Relaxed structures from a DFT study of Ir on Cu's site at the top of the slip by 1/2[1-10] on (110) in Cu (Fm-3m)

They can include metastable forms and reference structures, such as a clean host or a free molecule. Learned potentials proposed many of the starting structures, and made any amorphous part.

A guest at one site (Cu135Ir), relaxed in r2SCAN with the slip held:
136
Lattice="5.0568 -7.1514 0 5.0568 7.1514 0 0 -1.7878 21.5596" pbc="T T T"
Cu 3.792 -5.363 0.712
Cu 6.321 -5.363 0.712
Cu 1.264 -1.789 0.711
Cu 3.793 -1.788 0.711
Cu 6.321 -1.788 0.711
Cu 8.849 -1.789 0.711
Cu 3.793 1.788 0.708
Cu 6.321 1.788 0.708
Cu 5.057 -7.152 1.971
Cu 2.528 -3.576 1.973
Cu 5.057 -3.575 1.973
Cu 7.585 -3.576 1.973
Cu 2.527 0 1.973
Cu 5.057 0 1.972
Cu 7.586 0 1.973
Cu 5.057 3.576 1.97
Cu 3.794 -5.364 3.235
Cu 6.32 -5.364 3.235
Cu 1.263 -1.787 3.234
Cu 3.792 -1.787 3.234
Cu 6.321 -1.787 3.234
Cu 8.851 -1.787 3.234
Cu 3.793 1.787 3.233
Cu 6.321 1.787 3.233
Cu 5.057 -7.151 4.497
Cu 2.528 -3.575 4.492
Cu 5.057 -3.576 4.493
Cu 7.586 -3.575 4.492
Cu 2.528 0 4.493
Cu 5.057 -0.001 4.494
Cu 7.586 0 4.493
Cu 5.057 3.576 4.49
Cu 3.791 -5.365 5.758
Cu 6.323 -5.365 5.758
Cu 1.266 -1.786 5.758
Cu 3.792 -1.789 5.759
Cu 6.321 -1.789 5.759
Cu 8.847 -1.786 5.758
Cu 3.793 1.788 5.757
Cu 6.321 1.788 5.757
Cu 5.057 -7.15 7.012
Cu 2.529 -3.577 7.007
Cu 5.057 -3.58 6.999
Cu 7.584 -3.577 7.007
Cu 2.539 0 7.001
Cu 5.057 0 7.01
Cu 7.575 0 7.001
Cu 5.057 3.58 6.995
Cu 3.782 -5.36 8.308
Cu 6.332 -5.36 8.308
Cu 1.275 -1.792 8.306
Cu 3.797 -1.796 8.31
Cu 6.316 -1.796 8.31
Cu 8.839 -1.792 8.306
Cu 3.797 1.796 8.307
Cu 6.316 1.796 8.307
Cu 2.528 -3.575 9.477
Cu 5.057 -3.574 9.457
Cu 7.586 -3.575 9.477
Cu 2.58 0 9.47
Cu 5.057 0 9.471
Cu 7.534 0 9.47
Cu 5.057 3.574 9.453
Ir 5.057 -7.154 9.597
Cu 2.504 -1.789 10.973
Cu 5.057 -1.791 10.968
Cu 7.609 -1.789 10.973
Cu 2.504 1.79 10.972
Cu 5.057 1.793 10.965
Cu 7.61 1.79 10.972
Cu 5.057 -5.245 11.064
Cu 5.057 5.241 11.063
Cu 1.241 -0.001 12.119
Cu 3.785 0.001 12.12
Cu 6.329 0.001 12.12
Cu 8.873 -0.001 12.119
Cu 3.777 -3.531 12.174
Cu 6.337 -3.531 12.174
Cu 3.774 3.531 12.173
Cu 6.339 3.531 12.173
Cu 2.516 1.772 13.45
Cu 5.057 1.767 13.449
Cu 7.598 1.772 13.45
Cu 5.057 -5.35 13.474
Cu 2.517 -1.772 13.451
Cu 5.057 -1.766 13.451
Cu 7.597 -1.772 13.451
Cu 5.057 5.349 13.473
Cu 3.791 -3.567 14.704
Cu 6.323 -3.567 14.704
Cu 1.257 0 14.696
Cu 3.788 0.001 14.694
Cu 6.325 0.001 14.694
Cu 8.856 0 14.696
Cu 3.79 3.567 14.703
Cu 6.324 3.567 14.703
Cu 5.057 -5.362 15.972
Cu 2.526 -1.786 15.964
Cu 5.057 -1.783 15.964
Cu 7.588 -1.786 15.964
Cu 2.525 1.786 15.964
Cu 5.057 1.784 15.963
Cu 7.589 1.786 15.964
Cu 5.057 5.36 15.97
Cu 3.793 -3.572 17.225
Cu 6.321 -3.572 17.225
Cu 1.265 0 17.225
Cu 3.791 0 17.221
Cu 6.323 0 17.221
Cu 8.848 0 17.225
Cu 3.792 3.573 17.224
Cu 6.321 3.573 17.224
Cu 5.057 -5.364 18.486
Cu 2.527 -1.789 18.487
Cu 5.057 -1.787 18.486
Cu 7.586 -1.789 18.487
Cu 2.528 1.789 18.487
Cu 5.057 1.787 18.484
Cu 7.586 1.789 18.487
Cu 5.057 5.363 18.485
Cu 3.793 -3.576 19.748
Cu 6.321 -3.576 19.748
Cu 1.263 0 19.749
Cu 3.792 0 19.745
Cu 6.322 0 19.745
Cu 8.85 0 19.749
Cu 3.793 3.576 19.747
Cu 6.32 3.576 19.747
Cu 5.057 -5.364 21.01
Cu 2.528 -1.788 21.01
Cu 5.057 -1.787 21.009
Cu 7.585 -1.788 21.01
Cu 2.528 1.788 21.009
Cu 5.057 1.788 21.008
Cu 7.585 1.788 21.009
Cu 5.057 5.364 21.009

A guest at one site (Cu135Ir), relaxed in r2SCAN with the slip held:
136
Lattice="5.0568 -7.1514 0 5.0568 7.1514 0 0 -1.7878 21.5596" pbc="T T T"
Cu 3.794 -5.363 0.713
Cu 6.321 -5.364 0.709
Cu 1.264 -1.789 0.709
Cu 3.792 -1.788 0.711
Cu 6.321 -1.787 0.711
Cu 8.85 -1.788 0.711
Cu 3.791 1.788 0.713
Cu 6.321 1.788 0.711
Cu 5.058 -7.151 1.973
Cu 2.528 -3.577 1.973
Cu 5.058 -3.576 1.973
Cu 7.584 -3.576 1.973
Cu 2.527 0 1.973
Cu 5.057 0.001 1.974
Cu 7.585 0.001 1.974
Cu 5.057 3.574 1.973
Cu 3.795 -5.364 3.24
Cu 6.321 -5.364 3.239
Cu 1.264 -1.789 3.236
Cu 3.792 -1.787 3.232
Cu 6.321 -1.787 3.237
Cu 8.85 -1.787 3.232
Cu 3.79 1.788 3.24
Cu 6.321 1.787 3.238
Cu 5.056 -7.15 4.496
Cu 2.53 -3.577 4.495
Cu 5.056 -3.577 4.496
Cu 7.586 -3.577 4.496
Cu 2.529 0.001 4.496
Cu 5.056 0.002 4.496
Cu 7.586 0.002 4.496
Cu 5.056 3.574 4.495
Cu 3.785 -5.364 5.769
Cu 6.321 -5.363 5.765
Cu 1.264 -1.79 5.759
Cu 3.793 -1.788 5.757
Cu 6.321 -1.784 5.76
Cu 8.849 -1.788 5.757
Cu 3.8 1.788 5.769
Cu 6.321 1.788 5.767
Cu 5.046 -7.162 7.01
Cu 2.526 -3.576 7.009
Cu 5.046 -3.565 7.01
Cu 7.596 -3.565 7.01
Cu 2.54 -0.011 7.01
Cu 5.059 0.001 7.011
Cu 7.583 0.001 7.011
Cu 5.059 3.576 7.009
Cu 1.264 -1.787 8.307
Cu 3.793 -1.788 8.301
Cu 6.321 -1.788 8.309
Cu 8.849 -1.788 8.301
Cu 6.321 1.788 8.323
Cu 3.766 -5.363 8.351
Ir 6.321 -5.365 8.366
Cu 3.819 1.788 8.351
Cu 5.023 -7.207 9.515
Cu 2.513 -3.561 9.477
Cu 5.024 -3.521 9.514
Cu 7.618 -3.521 9.514
Cu 2.562 -0.055 9.515
Cu 5.073 -0.014 9.48
Cu 7.569 -0.014 9.48
Cu 5.072 3.591 9.477
Cu 5.073 -5.364 10.95
Cu 2.512 1.787 10.95
Cu 2.536 -1.818 11.013
Cu 5.05 -1.758 11.013
Cu 7.592 -1.758 11.013
Cu 5.048 1.789 10.964
Cu 7.594 1.789 10.964
Cu 5.049 5.333 11.013
Cu 3.804 -3.589 12.143
Cu 6.321 -3.569 12.124
Cu 1.264 -0.007 12.126
Cu 3.783 0.014 12.144
Cu 6.321 0.02 12.149
Cu 8.859 0.014 12.144
Cu 3.781 3.562 12.143
Cu 6.321 3.558 12.148
Cu 5.064 -5.364 13.434
Cu 2.521 1.787 13.434
Cu 5.053 1.788 13.445
Cu 7.589 1.788 13.445
Cu 2.528 -1.789 13.455
Cu 5.058 -1.787 13.456
Cu 7.584 -1.787 13.456
Cu 5.057 5.362 13.455
Cu 3.794 -3.578 14.693
Cu 6.321 -3.578 14.69
Cu 1.264 0.002 14.69
Cu 3.792 0.002 14.693
Cu 6.321 0.004 14.696
Cu 8.85 0.002 14.693
Cu 3.791 3.573 14.693
Cu 6.321 3.573 14.695
Cu 5.055 -5.364 15.956
Cu 2.529 -1.788 15.961
Cu 5.057 -1.787 15.961
Cu 7.584 -1.787 15.961
Cu 2.53 1.788 15.956
Cu 5.056 1.787 15.96
Cu 7.586 1.787 15.96
Cu 5.056 5.363 15.961
Cu 3.793 -3.575 17.22
Cu 6.321 -3.577 17.215
Cu 1.264 0.002 17.215
Cu 3.792 0 17.221
Cu 6.321 -0.001 17.221
Cu 8.85 0 17.221
Cu 3.792 3.576 17.22
Cu 6.321 3.575 17.219
Cu 5.058 -5.363 18.482
Cu 2.528 -1.787 18.482
Cu 5.057 -1.789 18.483
Cu 7.585 -1.789 18.483
Cu 2.527 1.788 18.482
Cu 5.057 1.788 18.481
Cu 7.585 1.788 18.481
Cu 5.057 5.365 18.482
Cu 3.792 -3.576 19.745
Cu 6.321 -3.576 19.746
Cu 1.264 0.001 19.744
Cu 3.792 0 19.746
Cu 6.321 -0.001 19.747
Cu 8.849 0 19.746
Cu 3.793 3.576 19.745
Cu 6.321 3.576 19.744
Cu 5.057 -5.363 21.008
Cu 2.528 -1.788 21.008
Cu 5.056 -1.788 21.008
Cu 7.586 -1.788 21.008
Cu 2.529 1.788 21.008
Cu 5.056 1.788 21.007
Cu 7.585 1.788 21.007
Cu 5.057 5.363 21.008

A guest at one site (Cu135Ir), relaxed in r2SCAN with the slip held:
136
Lattice="5.0568 -7.1514 0 5.0568 7.1514 0 0 -1.7878 21.5596" pbc="T T T"
Cu 3.793 -5.363 0.706
Cu 6.32 -5.363 0.706
Cu 1.263 -1.788 0.705
Cu 3.793 -1.786 0.71
Cu 6.321 -1.786 0.71
Cu 8.85 -1.788 0.705
Cu 3.793 1.786 0.708
Cu 6.321 1.786 0.708
Cu 5.057 -7.151 1.959
Cu 2.528 -3.575 1.967
Cu 5.057 -3.574 1.971
Cu 7.586 -3.575 1.967
Cu 2.528 0 1.972
Cu 5.057 -0.001 1.977
Cu 7.586 0 1.972
Cu 5.057 3.574 1.969
Cu 3.791 -5.362 3.228
Cu 6.322 -5.362 3.228
Cu 1.266 -1.789 3.228
Cu 3.792 -1.788 3.238
Cu 6.322 -1.788 3.238
Cu 8.848 -1.789 3.228
Cu 3.792 1.788 3.236
Cu 6.322 1.788 3.236
Cu 5.057 -7.15 4.463
Cu 2.528 -3.576 4.493
Cu 5.057 -3.574 4.494
Cu 7.585 -3.576 4.493
Cu 2.538 0 4.495
Cu 5.057 0 4.504
Cu 7.576 0 4.495
Cu 5.057 3.574 4.492
Cu 3.777 -5.345 5.752
Cu 6.337 -5.345 5.752
Cu 1.28 -1.806 5.752
Cu 3.798 -1.796 5.769
Cu 6.315 -1.796 5.769
Cu 8.834 -1.806 5.752
Cu 3.798 1.796 5.767
Cu 6.316 1.796 5.767
Ir 5.057 -7.152 7.028
Cu 2.528 -3.576 7.023
Cu 5.057 -3.583 7.022
Cu 7.585 -3.576 7.023
Cu 2.56 0 7.02
Cu 5.057 0.001 7.017
Cu 7.553 0 7.02
Cu 5.057 3.583 7.02
Cu 3.797 -1.796 8.33
Cu 6.316 -1.796 8.33
Cu 3.797 1.797 8.328
Cu 6.316 1.797 8.328
Cu 3.78 -5.358 8.359
Cu 6.334 -5.358 8.359
Cu 1.278 -1.794 8.358
Cu 8.836 -1.794 8.358
Cu 2.528 -3.575 9.495
Cu 5.057 -3.572 9.492
Cu 7.585 -3.575 9.495
Cu 2.56 0 9.496
Cu 5.057 0 9.477
Cu 7.554 0 9.496
Cu 5.057 3.572 9.489
Cu 5.057 -7.153 9.558
Cu 5.057 -5.341 10.997
Cu 2.52 -1.789 10.984
Cu 5.057 -1.782 10.981
Cu 7.594 -1.789 10.984
Cu 2.519 1.789 10.983
Cu 5.057 1.783 10.98
Cu 7.595 1.789 10.983
Cu 5.057 5.34 10.998
Cu 3.792 -3.568 12.145
Cu 6.321 -3.568 12.145
Cu 1.255 0 12.134
Cu 3.788 0.001 12.132
Cu 6.326 0.001 12.132
Cu 8.859 0 12.134
Cu 3.791 3.568 12.144
Cu 6.322 3.568 12.144
Cu 2.526 -1.785 13.445
Cu 5.057 -1.782 13.446
Cu 7.587 -1.785 13.445
Cu 2.526 1.785 13.445
Cu 5.057 1.782 13.445
Cu 7.588 1.785 13.445
Cu 5.057 -5.362 13.454
Cu 5.057 5.362 13.453
Cu 3.792 -3.573 14.692
Cu 6.321 -3.573 14.692
Cu 1.265 0 14.692
Cu 3.792 0 14.689
Cu 6.322 0 14.689
Cu 8.849 0 14.692
Cu 3.792 3.573 14.691
Cu 6.322 3.573 14.691
Cu 5.057 -5.363 15.959
Cu 2.527 -1.788 15.959
Cu 5.057 -1.788 15.959
Cu 7.586 -1.788 15.959
Cu 2.528 1.788 15.959
Cu 5.057 1.787 15.956
Cu 7.586 1.788 15.959
Cu 5.057 5.364 15.957
Cu 3.793 -3.576 17.218
Cu 6.32 -3.576 17.218
Cu 1.263 0.001 17.218
Cu 3.792 0 17.214
Cu 6.322 0 17.214
Cu 8.85 0.001 17.218
Cu 3.793 3.576 17.216
Cu 6.32 3.576 17.216
Cu 5.057 -5.363 18.482
Cu 2.528 -1.788 18.481
Cu 5.057 -1.788 18.482
Cu 7.585 -1.788 18.481
Cu 2.529 1.788 18.48
Cu 5.057 1.787 18.479
Cu 7.584 1.788 18.48
Cu 5.057 5.364 18.478
Cu 3.792 -3.575 19.744
Cu 6.322 -3.575 19.744
Cu 1.264 0.001 19.742
Cu 3.792 0 19.742
Cu 6.322 0 19.742
Cu 8.849 0.001 19.742
Cu 3.793 3.574 19.741
Cu 6.321 3.574 19.741
Cu 5.057 -5.362 21.006
Cu 2.526 -1.788 21.007
Cu 5.057 -1.788 21.006
Cu 7.587 -1.788 21.007
Cu 2.529 1.788 21.006
Cu 5.057 1.786 21.004
Cu 7.585 1.788 21.006
Cu 5.057 5.364 20.999

A guest at one site (Cu135Ir), relaxed in r2SCAN with the slip held:
136
Lattice="5.0568 -7.1514 0 5.0568 7.1514 0 0 -1.7878 21.5596" pbc="T T T"
Cu 3.76 -5.363 0.714
Ir 6.321 -5.364 0.715
Cu 1.264 -1.79 0.714
Cu 3.793 -1.788 0.715
Cu 6.321 -1.786 0.715
Cu 8.849 -1.788 0.715
Cu 3.825 1.788 0.714
Cu 6.321 1.788 0.714
Cu 5.042 -7.172 2
Cu 2.523 -3.57 1.984
Cu 5.042 -3.556 1.999
Cu 7.6 -3.556 1.999
Cu 2.543 -0.02 2
Cu 5.062 -0.005 1.985
Cu 7.58 -0.005 1.985
Cu 5.062 3.581 1.984
Cu 6.321 1.788 3.245
Cu 3.785 -5.363 3.254
Cu 6.321 -5.364 3.282
Cu 1.264 -1.792 3.255
Cu 3.793 -1.787 3.256
Cu 6.321 -1.785 3.257
Cu 8.849 -1.787 3.256
Cu 3.8 1.788 3.254
Cu 5.055 -7.153 4.52
Cu 2.529 -3.576 4.512
Cu 5.055 -3.574 4.519
Cu 7.587 -3.574 4.519
Cu 2.53 -0.002 4.52
Cu 5.056 0.001 4.513
Cu 7.586 0.001 4.513
Cu 5.056 3.575 4.512
Cu 3.793 -5.364 5.78
Cu 6.321 -5.364 5.789
Cu 1.264 -1.79 5.782
Cu 3.793 -1.788 5.785
Cu 6.321 -1.786 5.783
Cu 8.849 -1.788 5.785
Cu 3.792 1.788 5.78
Cu 6.321 1.789 5.777
Cu 5.057 -7.152 7.028
Cu 2.528 -3.577 7.026
Cu 5.057 -3.575 7.028
Cu 7.585 -3.575 7.028
Cu 2.528 -0.001 7.028
Cu 5.057 0.002 7.026
Cu 7.584 0.002 7.026
Cu 5.057 3.574 7.026
Cu 3.793 -5.364 8.332
Cu 6.321 -5.363 8.339
Cu 1.264 -1.788 8.336
Cu 3.793 -1.788 8.334
Cu 6.321 -1.787 8.336
Cu 8.849 -1.788 8.334
Cu 3.792 1.788 8.332
Cu 6.321 1.788 8.334
Cu 5.056 -7.151 9.489
Cu 2.529 -3.575 9.487
Cu 5.056 -3.576 9.489
Cu 7.586 -3.576 9.489
Cu 2.529 0 9.489
Cu 5.057 0 9.488
Cu 7.585 0 9.488
Cu 5.056 3.576 9.487
Cu 5.059 -5.364 10.977
Cu 2.527 -1.787 10.975
Cu 5.058 -1.788 10.975
Cu 7.584 -1.788 10.975
Cu 2.526 1.788 10.977
Cu 5.056 1.788 10.973
Cu 7.586 1.788 10.973
Cu 5.058 5.364 10.975
Cu 3.792 -3.575 12.129
Cu 6.321 -3.575 12.131
Cu 1.264 0 12.13
Cu 3.793 0 12.13
Cu 6.321 0 12.13
Cu 8.849 0 12.13
Cu 3.793 3.576 12.129
Cu 6.321 3.575 12.128
Cu 5.057 -5.363 13.437
Cu 2.528 -1.789 13.437
Cu 5.056 -1.787 13.438
Cu 7.586 -1.787 13.438
Cu 2.529 1.788 13.437
Cu 5.057 1.788 13.436
Cu 7.585 1.788 13.436
Cu 5.057 5.363 13.437
Cu 3.792 -3.576 14.681
Cu 6.321 -3.575 14.681
Cu 1.264 0 14.678
Cu 3.791 0 14.683
Cu 6.321 0 14.683
Cu 8.851 0 14.683
Cu 3.793 3.576 14.681
Cu 6.321 3.575 14.68
Cu 5.057 -5.363 15.947
Cu 2.528 -1.789 15.947
Cu 5.057 -1.787 15.95
Cu 7.585 -1.787 15.95
Cu 2.528 1.789 15.947
Cu 5.057 1.786 15.949
Cu 7.585 1.786 15.949
Cu 5.057 5.363 15.947
Cu 3.792 -3.575 17.205
Cu 6.321 -3.574 17.208
Cu 1.264 0 17.201
Cu 3.792 0 17.209
Cu 6.321 -0.001 17.213
Cu 8.85 0 17.209
Cu 3.793 3.576 17.205
Cu 6.321 3.574 17.207
Cu 5.055 -5.362 18.466
Cu 2.53 -1.79 18.467
Cu 5.056 -1.787 18.474
Cu 7.586 -1.787 18.474
Cu 2.53 1.79 18.466
Cu 5.056 1.787 18.473
Cu 7.586 1.787 18.473
Cu 5.055 5.362 18.467
Cu 3.793 -3.576 19.734
Cu 6.321 -3.572 19.734
Cu 1.264 0.001 19.708
Cu 3.8 0 19.736
Cu 6.321 0 19.745
Cu 8.842 0 19.736
Cu 3.792 3.575 19.734
Cu 6.321 3.572 19.733
Cu 5.042 -5.343 20.99
Cu 2.543 -1.808 20.99
Cu 5.062 -1.793 21.006
Cu 7.58 -1.793 21.006
Cu 2.543 1.808 20.99
Cu 5.062 1.793 21.004
Cu 7.58 1.793 21.004
Cu 5.042 5.344 20.99

A guest at one site (Cu135Ir), relaxed in r2SCAN with the slip held:
136
Lattice="5.0568 -7.1514 0 5.0568 7.1514 0 0 -1.7878 21.5596" pbc="T T T"
Cu 3.778 -5.384 0.735
Cu 6.336 -5.384 0.735
Cu 1.259 -1.782 0.719
Cu 3.778 -1.768 0.734
Cu 6.336 -1.768 0.734
Cu 8.854 -1.782 0.719
Cu 3.797 1.783 0.721
Cu 6.316 1.783 0.721
Cu 5.057 -7.155 1.99
Cu 2.521 -3.575 1.989
Cu 5.057 -3.577 2.017
Cu 7.593 -3.575 1.989
Cu 2.528 0 1.991
Cu 5.057 0.003 1.991
Cu 7.585 0 1.991
Cu 5.057 3.576 1.98
Cu 3.791 -5.365 3.259
Cu 6.322 -5.365 3.259
Cu 1.265 -1.788 3.251
Cu 3.791 -1.787 3.258
Cu 6.322 -1.787 3.258
Cu 8.849 -1.788 3.251
Cu 3.792 1.789 3.253
Cu 6.322 1.789 3.253
Cu 5.057 -7.153 4.513
Cu 2.529 -3.576 4.512
Cu 5.057 -3.576 4.521
Cu 7.584 -3.576 4.512
Cu 2.529 0 4.516
Cu 5.057 0.002 4.514
Cu 7.585 0 4.516
Cu 5.057 3.577 4.509
Cu 3.793 -5.364 5.782
Cu 6.32 -5.364 5.782
Cu 1.264 -1.789 5.78
Cu 3.793 -1.787 5.782
Cu 6.32 -1.787 5.782
Cu 8.85 -1.789 5.78
Cu 3.793 1.789 5.78
Cu 6.321 1.789 5.78
Cu 5.057 -7.152 7.025
Cu 2.53 -3.576 7.024
Cu 5.057 -3.575 7.03
Cu 7.584 -3.576 7.024
Cu 2.529 0 7.025
Cu 5.057 0.001 7.026
Cu 7.585 0 7.025
Cu 5.057 3.575 7.023
Cu 3.793 -5.364 8.334
Cu 6.321 -5.364 8.334
Cu 1.265 -1.788 8.332
Cu 3.793 -1.787 8.334
Cu 6.321 -1.787 8.334
Cu 8.849 -1.788 8.332
Cu 3.792 1.788 8.333
Cu 6.321 1.788 8.333
Cu 5.057 -7.152 9.486
Cu 2.528 -3.576 9.486
Cu 5.057 -3.575 9.488
Cu 7.586 -3.576 9.486
Cu 2.529 0 9.486
Cu 5.057 0.001 9.488
Cu 7.585 0 9.486
Cu 5.057 3.575 9.485
Cu 5.057 -5.364 10.972
Cu 2.528 -1.788 10.974
Cu 5.057 -1.787 10.974
Cu 7.586 -1.788 10.974
Cu 2.529 1.788 10.974
Cu 5.057 1.788 10.975
Cu 7.585 1.788 10.974
Cu 5.057 5.363 10.972
Cu 3.793 -3.575 12.126
Cu 6.321 -3.575 12.126
Cu 1.264 -0.001 12.126
Cu 3.792 0 12.128
Cu 6.321 0 12.128
Cu 8.85 -0.001 12.126
Cu 3.792 3.576 12.127
Cu 6.321 3.576 12.127
Cu 5.057 -5.364 13.431
Cu 2.528 -1.788 13.435
Cu 5.057 -1.787 13.435
Cu 7.585 -1.788 13.435
Cu 2.527 1.788 13.436
Cu 5.057 1.788 13.437
Cu 7.587 1.788 13.436
Cu 5.057 5.363 13.434
Cu 3.793 -3.575 14.678
Cu 6.32 -3.575 14.678
Cu 1.264 0 14.678
Cu 3.793 0.001 14.68
Cu 6.321 0.001 14.68
Cu 8.85 0 14.678
Cu 3.793 3.574 14.68
Cu 6.321 3.574 14.68
Cu 5.057 -5.364 15.939
Cu 2.528 -1.787 15.944
Cu 5.057 -1.786 15.947
Cu 7.585 -1.787 15.944
Cu 2.527 1.788 15.948
Cu 7.586 1.788 15.948
Cu 5.057 5.362 15.946
Cu 5.057 1.787 15.952
Cu 3.791 -3.574 17.201
Cu 6.322 -3.574 17.201
Cu 1.266 -0.001 17.202
Cu 3.792 0.001 17.209
Cu 6.322 0.001 17.209
Cu 8.848 -0.001 17.202
Cu 3.792 3.575 17.208
Cu 6.322 3.575 17.208
Cu 5.057 -5.363 18.443
Cu 2.528 -1.788 18.469
Cu 5.057 -1.784 18.47
Cu 7.585 -1.788 18.469
Cu 2.536 1.787 18.472
Cu 5.057 1.788 18.48
Cu 7.578 1.787 18.472
Cu 5.057 5.36 18.469
Cu 3.778 -3.555 19.725
Cu 6.336 -3.555 19.725
Cu 1.279 -0.02 19.726
Cu 3.797 -0.005 19.741
Cu 6.316 -0.005 19.741
Cu 8.835 -0.02 19.726
Cu 3.797 3.581 19.739
Cu 6.316 3.581 19.739
Ir 5.057 -5.364 21.01
Cu 2.528 -1.788 21.01
Cu 5.057 -1.786 21.011
Cu 7.585 -1.788 21.01
Cu 2.561 1.788 21.01
Cu 5.057 1.788 21.01
Cu 7.553 1.788 21.01
Cu 5.057 5.362 21.009
